Relaxed structures from a DFT study of these cases:
- a 2-atom Ni cluster on bare WC(0001), ending in W
- a single Ni adatom on bare WC(0001), ending in W
- a 3-atom Ni cluster on bare WC(0001), ending in W
- a 4-atom Ni cluster on bare WC(0001), ending in W
- a 5-atom Ni cluster on bare WC(0001), ending in W
- a 6-atom Ni cluster on bare WC(0001), ending in W

They can include metastable forms and reference structures, such as a clean host or a free molecule. Learned potentials proposed many of the starting structures, and made any amorphous part.

A slab (C36NiW48), relaxed in r2SCAN+rVV10 with the first 36 atoms held:
85
Lattice="10.0706 0 0 -5.0353 8.7213 0 0 0 27" pbc="T T F"
W 0 0 2
W 5.035 0 2
W 2.518 1.454 2
W 7.553 1.454 2
W 0 2.907 2
W 5.035 2.907 2
W -2.518 4.361 2
W 2.518 4.361 2
W 0 5.814 2
W 5.035 5.814 2
W -2.518 7.268 2
W 2.518 7.268 2
C 1.678 0 3.416
C 6.714 0 3.416
C -0.839 1.454 3.416
C 4.196 1.454 3.416
C 1.678 2.907 3.416
C 6.714 2.907 3.416
C -0.839 4.361 3.416
C 4.196 4.361 3.416
C -3.357 5.814 3.416
C 1.678 5.814 3.416
C -0.839 7.268 3.416
C 4.196 7.268 3.416
W 0 0 4.833
W 5.035 0 4.833
W 2.518 1.454 4.833
W 7.553 1.454 4.833
W 0 2.907 4.833
W 5.035 2.907 4.833
W -2.518 4.361 4.833
W 2.518 4.361 4.833
W 0 5.814 4.833
W 5.035 5.814 4.833
W -2.518 7.268 4.833
W 2.518 7.268 4.833
C 1.679 0 6.252
C 6.714 0 6.252
C -0.839 1.454 6.252
C 4.196 1.454 6.253
C 1.679 2.908 6.253
C 6.713 2.908 6.253
C -0.84 4.361 6.252
C 4.196 4.361 6.258
C -3.358 5.814 6.253
C 1.679 5.814 6.253
C -0.839 7.268 6.252
C 4.196 7.267 6.253
W 0 0.001 7.666
W 5.035 0 7.666
W 2.518 1.454 7.67
W 7.553 1.454 7.666
W 0 2.907 7.666
W 5.036 2.907 7.673
W -2.518 4.361 7.67
W 2.517 4.361 7.673
W 0 5.815 7.666
W 5.036 5.815 7.673
W -2.517 7.268 7.666
W 2.518 7.268 7.67
C 1.68 0.004 9.101
C 4.194 1.447 9.099
C -0.839 1.454 9.098
C 1.674 2.902 9.099
C 6.721 2.906 9.099
C -0.843 4.361 9.101
C 4.196 4.361 9.123
C -3.35 5.816 9.099
C 1.674 5.82 9.099
C -0.839 7.268 9.098
C 4.194 7.275 9.099
C 1.681 8.718 9.101
W 0.002 0.004 10.452
W 2.513 1.446 10.462
W 7.555 1.451 10.452
W -0.004 2.907 10.452
W 5.051 2.879 10.483
W -2.509 4.361 10.462
W 2.485 4.361 10.483
W -0.004 5.815 10.452
W 5.052 5.843 10.483
W -2.515 7.271 10.452
W 2.513 7.275 10.462
W 0.002 8.718 10.452
Ni 4.197 4.362 12.221

A slab (C36NiW48), relaxed in RPBE with the first 36 atoms held:
85
Lattice="10.0706 0 0 -5.0353 8.7213 0 0 0 27" pbc="T T F"
W 0 0 2
W 5.035 0 2
W 2.518 1.454 2
W 7.553 1.454 2
W 0 2.907 2
W 5.035 2.907 2
W -2.518 4.361 2
W 2.518 4.361 2
W 0 5.814 2
W 5.035 5.814 2
W -2.518 7.268 2
W 2.518 7.268 2
C 1.678 0 3.416
C 6.714 0 3.416
C -0.839 1.454 3.416
C 4.196 1.454 3.416
C 1.678 2.907 3.416
C 6.714 2.907 3.416
C -0.839 4.361 3.416
C 4.196 4.361 3.416
C -3.357 5.814 3.416
C 1.678 5.814 3.416
C -0.839 7.268 3.416
C 4.196 7.268 3.416
W 0 0 4.833
W 5.035 0 4.833
W 2.518 1.454 4.833
W 7.553 1.454 4.833
W 0 2.907 4.833
W 5.035 2.907 4.833
W -2.518 4.361 4.833
W 2.518 4.361 4.833
W 0 5.814 4.833
W 5.035 5.814 4.833
W -2.518 7.268 4.833
W 2.518 7.268 4.833
C 1.679 0.001 6.271
C 6.714 0 6.271
C -0.839 1.454 6.271
C 4.196 1.454 6.272
C 1.679 2.908 6.272
C 6.713 2.907 6.272
C -0.84 4.361 6.271
C 4.196 4.361 6.277
C -3.358 5.814 6.272
C 1.679 5.814 6.272
C -0.839 7.268 6.271
C 4.196 7.267 6.272
W 0 0 7.701
W 5.035 0 7.701
W 2.518 1.454 7.704
W 7.553 1.454 7.701
W 0 2.907 7.701
W 5.036 2.907 7.708
W -2.518 4.361 7.704
W 2.517 4.361 7.708
W 0 5.815 7.701
W 5.036 5.815 7.708
W -2.517 7.268 7.701
W 2.518 7.268 7.704
C 1.681 0.004 9.153
C 4.195 1.449 9.152
C -0.839 1.454 9.151
C 1.675 2.904 9.152
C 6.718 2.906 9.152
C -0.844 4.361 9.153
C 4.196 4.361 9.179
C -3.352 5.816 9.152
C 1.675 5.818 9.152
C -0.839 7.268 9.151
C 4.195 7.273 9.152
C 1.681 8.717 9.153
W 0.002 0.002 10.518
W 2.513 1.446 10.528
W 7.554 1.451 10.518
W -0.003 2.908 10.518
W -2.508 4.361 10.528
W -0.003 5.814 10.518
W -2.517 7.27 10.518
W 2.513 7.276 10.528
W 0.002 8.719 10.518
W 5.051 2.881 10.552
W 2.487 4.361 10.552
W 5.051 5.841 10.552
Ni 4.196 4.361 12.357

A slab (C36Ni2W48), relaxed in r2SCAN+rVV10 with the first 36 atoms held:
86
Lattice="10.0706 0 0 -5.0353 8.7213 0 0 0 27" pbc="T T F"
W 0 0 2
W 5.035 0 2
W 2.518 1.454 2
W 7.553 1.454 2
W 0 2.907 2
W 5.035 2.907 2
W -2.518 4.361 2
W 2.518 4.361 2
W 0 5.814 2
W 5.035 5.814 2
W -2.518 7.268 2
W 2.518 7.268 2
C 1.678 0 3.416
C 6.714 0 3.416
C -0.839 1.454 3.416
C 4.196 1.454 3.416
C 1.678 2.907 3.416
C 6.714 2.907 3.416
C -0.839 4.361 3.416
C 4.196 4.361 3.416
C -3.357 5.814 3.416
C 1.678 5.814 3.416
C -0.839 7.268 3.416
C 4.196 7.268 3.416
W 0 0 4.833
W 5.035 0 4.833
W 2.518 1.454 4.833
W 7.553 1.454 4.833
W 0 2.907 4.833
W 5.035 2.907 4.833
W -2.518 4.361 4.833
W 2.518 4.361 4.833
W 0 5.814 4.833
W 5.035 5.814 4.833
W -2.518 7.268 4.833
W 2.518 7.268 4.833
C 6.715 0 6.252
C -0.839 1.453 6.251
C 4.196 1.454 6.25
C 1.679 2.908 6.25
C 6.715 2.908 6.251
C -0.84 4.361 6.252
C 4.196 4.361 6.251
C -3.356 5.814 6.256
C 1.678 5.816 6.251
C -0.84 7.268 6.251
C 4.196 7.269 6.256
C -3.357 8.72 6.252
W 0 0 7.674
W 5.036 0 7.663
W 2.518 1.453 7.663
W 7.553 1.454 7.668
W -0.001 2.908 7.663
W 5.035 2.906 7.666
W -2.517 4.361 7.672
W 2.516 4.36 7.666
W 0.001 5.814 7.668
W 5.035 5.813 7.672
W -2.517 7.268 7.674
W 2.517 7.269 7.672
C 1.681 0.004 9.097
C 6.712 0.004 9.095
C -0.84 1.459 9.094
C 4.197 1.456 9.094
C 1.68 2.909 9.094
C 6.714 2.9 9.1
C 4.187 4.345 9.085
C -0.835 4.361 9.095
C -3.35 5.81 9.116
C 1.672 5.811 9.1
C -0.835 7.27 9.094
C 4.189 7.272 9.116
W 5.037 0.005 10.446
W 2.52 1.457 10.445
W 0.003 2.911 10.447
W 0.006 0.04 10.488
W 7.553 1.458 10.458
W 5.034 2.894 10.453
W -2.499 4.338 10.483
W 2.507 4.353 10.453
W 0.004 5.817 10.458
W 5.013 5.776 10.483
W -2.486 7.293 10.488
W 2.488 7.272 10.483
Ni 6.646 5.881 12.234
Ni 4.288 7.242 12.234

A slab (C36Ni2W48), relaxed in RPBE with the first 36 atoms held:
86
Lattice="10.0706 0 0 -5.0353 8.7213 0 0 0 27" pbc="T T F"
W 0 0 2
W 5.035 0 2
W 2.518 1.454 2
W 7.553 1.454 2
W 0 2.907 2
W 5.035 2.907 2
W -2.518 4.361 2
W 2.518 4.361 2
W 0 5.814 2
W 5.035 5.814 2
W -2.518 7.268 2
W 2.518 7.268 2
C 1.678 0 3.416
C 6.714 0 3.416
C -0.839 1.454 3.416
C 4.196 1.454 3.416
C 1.678 2.907 3.416
C 6.714 2.907 3.416
C -0.839 4.361 3.416
C 4.196 4.361 3.416
C -3.357 5.814 3.416
C 1.678 5.814 3.416
C -0.839 7.268 3.416
C 4.196 7.268 3.416
W 0 0 4.833
W 5.035 0 4.833
W 2.518 1.454 4.833
W 7.553 1.454 4.833
W 0 2.907 4.833
W 5.035 2.907 4.833
W -2.518 4.361 4.833
W 2.518 4.361 4.833
W 0 5.814 4.833
W 5.035 5.814 4.833
W -2.518 7.268 4.833
W 2.518 7.268 4.833
C 1.678 -0.001 6.271
C 6.714 -0.001 6.271
C -0.839 1.453 6.271
C 4.196 1.454 6.27
C 1.679 2.908 6.27
C 6.715 2.907 6.271
C -0.84 4.361 6.271
C 4.196 4.361 6.271
C -3.357 5.814 6.276
C 1.678 5.815 6.271
C -0.84 7.268 6.271
C 4.196 7.268 6.276
W 0 0 7.709
W 5.036 0 7.698
W 2.517 1.454 7.698
W 7.553 1.454 7.702
W 0 2.908 7.698
W 5.035 2.907 7.701
W -2.517 4.36 7.707
W 2.517 4.36 7.701
W 0 5.814 7.702
W 5.035 5.814 7.71
W -2.518 7.268 7.709
W 2.517 7.269 7.707
C 6.711 0.003 9.148
C -0.839 1.456 9.147
C 4.198 1.457 9.146
C 1.681 2.91 9.146
C 4.19 4.35 9.142
C -0.836 4.36 9.148
C -0.838 7.269 9.147
C 1.68 0.003 9.151
C 6.714 2.901 9.152
C -3.352 5.811 9.172
C 1.672 5.812 9.152
C 4.19 7.271 9.172
W 5.036 0.004 10.512
W 2.519 1.457 10.51
W 7.553 1.458 10.523
W 0.003 2.909 10.512
W 5.034 2.895 10.519
W -2.499 4.336 10.549
W 2.508 4.353 10.519
W 0.004 5.816 10.523
W 2.486 7.272 10.549
W 0.006 0.038 10.556
W 5.015 5.78 10.562
W -2.488 7.292 10.556
Ni 6.666 5.866 12.371
Ni 4.265 7.252 12.371

A slab (C36Ni3W48), relaxed in r2SCAN+rVV10 with the first 36 atoms held:
87
Lattice="10.0706 0 0 -5.0353 8.7213 0 0 0 27" pbc="T T F"
W 0 0 2
W 5.035 0 2
W 2.518 1.454 2
W 7.553 1.454 2
W 0 2.907 2
W 5.035 2.907 2
W -2.518 4.361 2
W 2.518 4.361 2
W 0 5.814 2
W 5.035 5.814 2
W -2.518 7.268 2
W 2.518 7.268 2
C 1.678 0 3.416
C 6.714 0 3.416
C -0.839 1.454 3.416
C 4.196 1.454 3.416
C 1.678 2.907 3.416
C 6.714 2.907 3.416
C -0.839 4.361 3.416
C 4.196 4.361 3.416
C -3.357 5.814 3.416
C 1.678 5.814 3.416
C -0.839 7.268 3.416
C 4.196 7.268 3.416
W 0 0 4.833
W 5.035 0 4.833
W 2.518 1.454 4.833
W 7.553 1.454 4.833
W 0 2.907 4.833
W 5.035 2.907 4.833
W -2.518 4.361 4.833
W 2.518 4.361 4.833
W 0 5.814 4.833
W 5.035 5.814 4.833
W -2.518 7.268 4.833
W 2.518 7.268 4.833
C 1.677 0 6.25
C 6.714 0 6.25
C 4.196 1.455 6.25
C 1.679 2.907 6.25
C 4.196 4.359 6.25
C -3.357 5.815 6.25
C 1.678 5.815 6.25
C -0.838 7.267 6.25
C 4.197 7.268 6.25
C -0.839 1.454 6.255
C 6.713 2.907 6.255
C -0.839 4.361 6.255
W 0 0 7.67
W 2.521 1.454 7.665
W 7.552 1.453 7.675
W 0.001 2.907 7.675
W 5.035 2.907 7.67
W -2.518 4.361 7.675
W 2.521 4.36 7.665
W 0 5.814 7.67
W 5.034 5.817 7.665
W -2.52 7.271 7.665
W 2.515 7.265 7.665
W -0.001 8.718 7.665
C 1.683 0 9.094
C -0.834 1.445 9.111
C 4.194 1.45 9.095
C 1.696 2.907 9.081
C 6.703 2.907 9.111
C -0.834 4.37 9.111
C 4.194 4.365 9.094
C -3.366 5.83 9.081
C 1.683 5.815 9.094
C -0.841 7.272 9.094
C 4.195 7.264 9.095
C 1.67 8.706 9.081
W 2.526 1.448 10.451
W 7.523 1.401 10.493
W 0.06 2.907 10.493
W 5.011 2.907 10.479
W -2.547 4.412 10.494
W 2.526 4.366 10.451
W 0.012 5.835 10.479
W 5.026 5.819 10.451
W -2.517 7.278 10.451
W 2.518 7.258 10.451
W -5.023 8.701 10.479
W -0.009 8.717 10.452
Ni -0.936 1.621 12.265
Ni 6.9 2.906 12.264
Ni -0.933 4.198 12.264

A slab (C36Ni3W48, net moment 1.9 μB), relaxed in r2SCAN+rVV10 with the first 36 atoms held:
87
Lattice="10.0706 0 0 -5.0353 8.7213 0 0 0 27" pbc="T T F"
W 0 0 2
W 5.035 0 2
W 2.518 1.454 2
W 7.553 1.454 2
W 0 2.907 2
W 5.035 2.907 2
W -2.518 4.361 2
W 2.518 4.361 2
W 0 5.814 2
W 5.035 5.814 2
W -2.518 7.268 2
W 2.518 7.268 2
C 1.678 0 3.416
C 6.714 0 3.416
C -0.839 1.454 3.416
C 4.196 1.454 3.416
C 1.678 2.907 3.416
C 6.714 2.907 3.416
C -0.839 4.361 3.416
C 4.196 4.361 3.416
C -3.357 5.814 3.416
C 1.678 5.814 3.416
C -0.839 7.268 3.416
C 4.196 7.268 3.416
W 0 0 4.833
W 5.035 0 4.833
W 2.518 1.454 4.833
W 7.553 1.454 4.833
W 0 2.907 4.833
W 5.035 2.907 4.833
W -2.518 4.361 4.833
W 2.518 4.361 4.833
W 0 5.814 4.833
W 5.035 5.814 4.833
W -2.518 7.268 4.833
W 2.518 7.268 4.833
C 6.714 0.001 6.252
C 4.197 1.455 6.252
C 9.23 1.453 6.251
C 1.679 2.907 6.25
C 6.713 2.907 6.255
C -0.84 4.361 6.25
C 4.198 4.361 6.251
C -3.358 5.814 6.255
C 1.679 5.815 6.25
C -0.84 7.269 6.251
C 4.197 7.267 6.251
C -3.357 8.72 6.252
W -0.001 0.001 7.668
W 2.517 1.452 7.665
W 7.552 1.454 7.671
W 0.002 2.907 7.666
W 5.035 2.907 7.674
W -2.517 4.361 7.673
W 2.519 4.361 7.663
W 0.002 5.814 7.666
W 5.035 5.814 7.674
W -2.519 7.268 7.671
W 2.517 7.27 7.665
W -0.001 8.72 7.668
C 1.675 0.003 9.095
C -0.833 1.452 9.098
C 4.194 1.453 9.096
C 1.676 2.907 9.095
C 6.714 2.9 9.112
C -0.824 4.36 9.085
C 4.192 4.36 9.096
C -3.357 5.821 9.112
C 1.676 5.814 9.095
C -0.834 7.269 9.098
C 4.194 7.268 9.096
C 1.675 8.718 9.095
W 2.511 1.454 10.449
W 2.518 4.361 10.442
W 2.511 7.268 10.449
W 10.065 0.003 10.458
W 7.557 1.436 10.476
W 0.011 2.9 10.454
W 5.004 2.89 10.493
W -2.469 4.361 10.49
W 0.011 5.822 10.454
W 5.004 5.832 10.493
W -2.513 7.286 10.476
W -0.005 8.719 10.457
Ni 6.674 3.031 12.268
Ni 6.672 5.692 12.268
Ni 6.455 4.361 14.155

A slab (C36Ni3W48), relaxed in RPBE with the first 36 atoms held:
87
Lattice="10.0706 0 0 -5.0353 8.7213 0 0 0 27" pbc="T T F"
W 0 0 2
W 5.035 0 2
W 2.518 1.454 2
W 7.553 1.454 2
W 0 2.907 2
W 5.035 2.907 2
W -2.518 4.361 2
W 2.518 4.361 2
W 0 5.814 2
W 5.035 5.814 2
W -2.518 7.268 2
W 2.518 7.268 2
C 1.678 0 3.416
C 6.714 0 3.416
C -0.839 1.454 3.416
C 4.196 1.454 3.416
C 1.678 2.907 3.416
C 6.714 2.907 3.416
C -0.839 4.361 3.416
C 4.196 4.361 3.416
C -3.357 5.814 3.416
C 1.678 5.814 3.416
C -0.839 7.268 3.416
C 4.196 7.268 3.416
W 0 0 4.833
W 5.035 0 4.833
W 2.518 1.454 4.833
W 7.553 1.454 4.833
W 0 2.907 4.833
W 5.035 2.907 4.833
W -2.518 4.361 4.833
W 2.518 4.361 4.833
W 0 5.814 4.833
W 5.035 5.814 4.833
W -2.518 7.268 4.833
W 2.518 7.268 4.833
C 1.678 -0.001 6.269
C 6.714 0 6.269
C -0.839 1.454 6.274
C 4.196 1.455 6.269
C 1.678 2.907 6.269
C 6.714 2.907 6.274
C -0.839 4.361 6.274
C 4.196 4.36 6.269
C -3.357 5.814 6.269
C 1.678 5.815 6.269
C -0.838 7.268 6.269
C 4.197 7.268 6.269
W 0 0 7.704
W 2.52 1.454 7.699
W 7.553 1.454 7.711
W 0 2.907 7.711
W 5.035 2.907 7.704
W -2.518 4.361 7.711
W 2.52 4.36 7.699
W 0 5.815 7.704
W 5.035 5.817 7.699
W -2.519 7.27 7.699
W 2.516 7.266 7.699
W -0.001 8.719 7.699
C 4.193 1.452 9.146
C 1.689 2.907 9.138
C 4.193 4.363 9.146
C -3.362 5.823 9.138
C 1.682 5.816 9.146
C -0.839 7.272 9.146
C 4.196 7.264 9.146
C -3.353 8.72 9.146
C 1.673 8.712 9.138
C -0.835 1.446 9.166
C 6.705 2.907 9.166
C -0.835 4.368 9.166
W 2.526 1.448 10.517
W 5.008 2.907 10.543
W 2.525 4.366 10.517
W 0.013 5.838 10.543
W 5.027 5.819 10.517
W -2.517 7.277 10.517
W 2.518 7.258 10.517
W -5.022 8.698 10.543
W -0.009 8.717 10.516
W 7.526 1.408 10.567
W 0.052 2.907 10.567
W -2.544 4.406 10.567
Ni -0.915 1.585 12.4
Ni 6.871 2.907 12.401
Ni -0.917 4.225 12.4

A slab (C36Ni3W48, net moment 1.3 μB), relaxed in RPBE with the first 36 atoms held:
87
Lattice="10.0706 0 0 -5.0353 8.7213 0 0 0 27" pbc="T T F"
W 0 0 2
W 5.035 0 2
W 2.518 1.454 2
W 7.553 1.454 2
W 0 2.907 2
W 5.035 2.907 2
W -2.518 4.361 2
W 2.518 4.361 2
W 0 5.814 2
W 5.035 5.814 2
W -2.518 7.268 2
W 2.518 7.268 2
C 1.678 0 3.416
C 6.714 0 3.416
C -0.839 1.454 3.416
C 4.196 1.454 3.416
C 1.678 2.907 3.416
C 6.714 2.907 3.416
C -0.839 4.361 3.416
C 4.196 4.361 3.416
C -3.357 5.814 3.416
C 1.678 5.814 3.416
C -0.839 7.268 3.416
C 4.196 7.268 3.416
W 0 0 4.833
W 5.035 0 4.833
W 2.518 1.454 4.833
W 7.553 1.454 4.833
W 0 2.907 4.833
W 5.035 2.907 4.833
W -2.518 4.361 4.833
W 2.518 4.361 4.833
W 0 5.814 4.833
W 5.035 5.814 4.833
W -2.518 7.268 4.833
W 2.518 7.268 4.833
C 1.679 -0.001 6.27
C 6.714 0.001 6.27
C 4.196 1.454 6.27
C 9.231 1.453 6.269
C 1.678 2.907 6.269
C 6.714 2.907 6.274
C -0.841 4.361 6.27
C 4.197 4.361 6.27
C -3.357 5.814 6.274
C 1.679 5.815 6.269
C -0.84 7.269 6.269
C 4.197 7.267 6.27
W -0.001 0.001 7.702
W 5.035 -0.001 7.702
W 2.517 1.453 7.699
W 7.553 1.453 7.706
W 0.001 2.907 7.701
W 5.035 2.908 7.708
W -2.517 4.361 7.711
W 2.518 4.361 7.698
W 0.001 5.815 7.7
W 5.034 5.814 7.708
W -2.518 7.269 7.706
W 2.517 7.269 7.699
C 1.675 0.004 9.146
C 4.195 1.454 9.148
C 1.675 2.908 9.147
C -0.826 4.361 9.141
C 4.192 4.361 9.147
C 1.675 5.814 9.147
C -0.832 7.271 9.15
C 4.195 7.268 9.148
C 1.676 8.718 9.146
C -0.832 1.451 9.15
C 6.713 2.9 9.166
C -3.357 5.822 9.166
W 10.067 0.002 10.524
W 7.559 1.433 10.543
W 2.513 1.455 10.515
W 0.011 2.9 10.521
W 2.515 4.361 10.508
W 0.011 5.821 10.521
W -2.511 7.289 10.543
W 2.513 7.267 10.515
W -0.003 8.72 10.524
W 5.007 2.893 10.558
W -2.477 4.361 10.566
W 5.007 5.829 10.558
Ni 6.674 3.011 12.403
Ni 6.674 5.711 12.403
Ni 6.533 4.361 14.287

A slab (C36Ni4W48), relaxed in r2SCAN+rVV10 with the first 36 atoms held:
88
Lattice="10.0706 0 0 -5.0353 8.7213 0 0 0 27" pbc="T T F"
W 0 0 2
W 5.035 0 2
W 2.518 1.454 2
W 7.553 1.454 2
W 0 2.907 2
W 5.035 2.907 2
W -2.518 4.361 2
W 2.518 4.361 2
W 0 5.814 2
W 5.035 5.814 2
W -2.518 7.268 2
W 2.518 7.268 2
C 1.678 0 3.416
C 6.714 0 3.416
C -0.839 1.454 3.416
C 4.196 1.454 3.416
C 1.678 2.907 3.416
C 6.714 2.907 3.416
C -0.839 4.361 3.416
C 4.196 4.361 3.416
C -3.357 5.814 3.416
C 1.678 5.814 3.416
C -0.839 7.268 3.416
C 4.196 7.268 3.416
W 0 0 4.833
W 5.035 0 4.833
W 2.518 1.454 4.833
W 7.553 1.454 4.833
W 0 2.907 4.833
W 5.035 2.907 4.833
W -2.518 4.361 4.833
W 2.518 4.361 4.833
W 0 5.814 4.833
W 5.035 5.814 4.833
W -2.518 7.268 4.833
W 2.518 7.268 4.833
C 4.195 1.453 6.249
C 4.197 4.361 6.25
C -3.357 5.814 6.249
C -0.84 7.268 6.25
C 1.678 0 6.25
C 6.715 0 6.25
C 9.23 1.451 6.254
C 1.681 2.907 6.252
C 6.714 2.907 6.25
C -0.84 4.362 6.252
C 1.679 5.815 6.255
C 4.195 7.269 6.251
W 5.034 0.002 7.663
W 7.551 1.45 7.671
W 2.518 1.453 7.67
W 0 2.908 7.669
W 5.04 2.908 7.664
W -2.518 4.362 7.67
W 2.52 4.361 7.673
W -0.001 5.817 7.673
W 5.038 5.814 7.663
W -2.52 7.272 7.664
W 2.517 7.267 7.675
W 5.033 8.717 7.671
C 9.222 1.437 9.097
C 4.198 1.453 9.091
C 1.694 2.903 9.095
C 6.711 2.909 9.096
C -0.851 4.372 9.095
C 4.213 4.361 9.079
C -3.358 5.816 9.091
C 1.683 5.822 9.118
C -0.848 7.282 9.079
C 4.196 7.263 9.094
C -3.355 8.72 9.096
C 1.674 8.719 9.094
W 5.032 0.006 10.446
W 5.04 2.902 10.448
W 5.042 5.815 10.446
W -2.525 7.27 10.448
W 2.543 1.436 10.481
W 7.516 1.443 10.483
W -0.011 2.888 10.467
W 2.578 4.354 10.495
W 7.525 4.375 10.481
W -0.036 5.864 10.495
W 2.524 7.279 10.489
W 5.044 8.684 10.483
Ni -0.801 1.521 12.246
Ni 1.53 3.03 12.273
Ni -0.658 4.293 12.272
Ni 1.565 5.618 12.27

A slab (C36Ni4W48, net moment 2.5 μB), relaxed in r2SCAN+rVV10 with the first 36 atoms held:
88
Lattice="10.0706 0 0 -5.0353 8.7213 0 0 0 27" pbc="T T F"
W 0 0 2
W 5.035 0 2
W 2.518 1.454 2
W 7.553 1.454 2
W 0 2.907 2
W 5.035 2.907 2
W -2.518 4.361 2
W 2.518 4.361 2
W 0 5.814 2
W 5.035 5.814 2
W -2.518 7.268 2
W 2.518 7.268 2
C 1.678 0 3.416
C 6.714 0 3.416
C -0.839 1.454 3.416
C 4.196 1.454 3.416
C 1.678 2.907 3.416
C 6.714 2.907 3.416
C -0.839 4.361 3.416
C 4.196 4.361 3.416
C -3.357 5.814 3.416
C 1.678 5.814 3.416
C -0.839 7.268 3.416
C 4.196 7.268 3.416
W 0 0 4.833
W 5.035 0 4.833
W 2.518 1.454 4.833
W 7.553 1.454 4.833
W 0 2.907 4.833
W 5.035 2.907 4.833
W -2.518 4.361 4.833
W 2.518 4.361 4.833
W 0 5.814 4.833
W 5.035 5.814 4.833
W -2.518 7.268 4.833
W 2.518 7.268 4.833
C 1.679 -0.001 6.251
C 6.714 0.001 6.251
C -0.84 1.454 6.251
C 4.196 1.453 6.251
C 1.679 2.908 6.251
C 6.714 2.907 6.255
C -0.839 4.361 6.251
C 4.196 4.361 6.255
C -3.357 5.815 6.255
C 1.679 5.814 6.251
C -0.84 7.268 6.251
C 4.196 7.268 6.251
W -0.002 0.004 7.665
W 2.516 1.45 7.665
W 7.553 1.454 7.67
W 0.004 2.907 7.665
W 5.035 2.907 7.673
W -2.517 4.361 7.673
W 2.518 4.361 7.67
W 0.004 5.814 7.665
W 5.035 5.815 7.673
W -2.518 7.268 7.67
W 2.516 7.271 7.665
W -0.002 8.718 7.665
C 1.675 0.004 9.097
C 4.187 1.438 9.082
C -0.834 1.455 9.097
C 1.677 2.903 9.097
C 6.718 2.9 9.109
C -0.821 4.361 9.082
C 4.188 4.361 9.109
C -3.352 5.822 9.109
C 1.677 5.819 9.097
C -0.834 7.267 9.097
C 4.187 7.284 9.082
C 1.675 8.718 9.097
W 0.001 0.013 10.455
W 2.506 1.448 10.455
W 7.557 1.447 10.476
W 5 2.846 10.484
W 0.01 2.9 10.455
W -2.447 4.361 10.484
W 2.509 4.361 10.477
W 0.011 5.822 10.455
W 5 5.875 10.484
W -2.513 7.276 10.476
W 2.506 7.274 10.455
W 0.001 8.709 10.455
Ni 6.627 3.058 12.289
Ni 4.37 4.361 12.289
Ni 6.627 5.664 12.289
Ni 5.875 4.362 14.075

A slab (C36Ni4W48, net moment 2.5 μB), relaxed in r2SCAN+rVV10 with the first 36 atoms held:
88
Lattice="10.0706 0 0 -5.0353 8.7213 0 0 0 27" pbc="T T F"
W 0 0 2
W 5.035 0 2
W 2.518 1.454 2
W 7.553 1.454 2
W 0 2.907 2
W 5.035 2.907 2
W -2.518 4.361 2
W 2.518 4.361 2
W 0 5.814 2
W 5.035 5.814 2
W -2.518 7.268 2
W 2.518 7.268 2
C 1.678 0 3.416
C 6.714 0 3.416
C -0.839 1.454 3.416
C 4.196 1.454 3.416
C 1.678 2.907 3.416
C 6.714 2.907 3.416
C -0.839 4.361 3.416
C 4.196 4.361 3.416
C -3.357 5.814 3.416
C 1.678 5.814 3.416
C -0.839 7.268 3.416
C 4.196 7.268 3.416
W 0 0 4.833
W 5.035 0 4.833
W 2.518 1.454 4.833
W 7.553 1.454 4.833
W 0 2.907 4.833
W 5.035 2.907 4.833
W -2.518 4.361 4.833
W 2.518 4.361 4.833
W 0 5.814 4.833
W 5.035 5.814 4.833
W -2.518 7.268 4.833
W 2.518 7.268 4.833
C 1.679 -0.001 6.251
C 6.714 0.001 6.25
C -0.839 1.454 6.251
C 4.197 1.455 6.251
C 1.677 2.907 6.251
C 6.714 2.908 6.255
C -0.84 4.361 6.255
C 4.196 4.361 6.251
C -3.357 5.814 6.255
C 1.677 5.814 6.251
C -0.839 7.268 6.251
C 4.197 7.267 6.251
W 0 0.001 7.665
W 5.035 -0.001 7.665
W 2.518 1.454 7.662
W 7.553 1.453 7.671
W 0.001 2.907 7.671
W 5.035 2.906 7.671
W -2.518 4.361 7.676
W 2.518 4.361 7.665
W 0.001 5.814 7.671
W 5.035 5.815 7.671
W -2.518 7.269 7.671
W 2.518 7.268 7.662
C 1.679 0.002 9.091
C -0.835 1.446 9.093
C 4.194 1.453 9.091
C 1.679 2.906 9.092
C 6.705 2.893 9.106
C -0.823 4.361 9.106
C 4.187 4.361 9.093
C -3.365 5.829 9.106
C 1.68 5.816 9.091
C -0.835 7.276 9.092
C 4.195 7.268 9.092
C 1.679 8.72 9.091
W 5.037 0.003 10.45
W 2.518 1.454 10.444
W 2.515 4.361 10.45
W 2.518 7.268 10.444
W -5.034 8.719 10.45
W 7.562 1.415 10.483
W 0.028 2.88 10.483
W 4.997 2.896 10.483
W -2.518 4.361 10.496
W 0.028 5.842 10.483
W 4.998 5.825 10.483
W -2.508 7.306 10.483
Ni 6.747 2.966 12.272
Ni -0.906 4.362 12.272
Ni -3.322 5.756 12.272
Ni -2.517 4.361 13.9
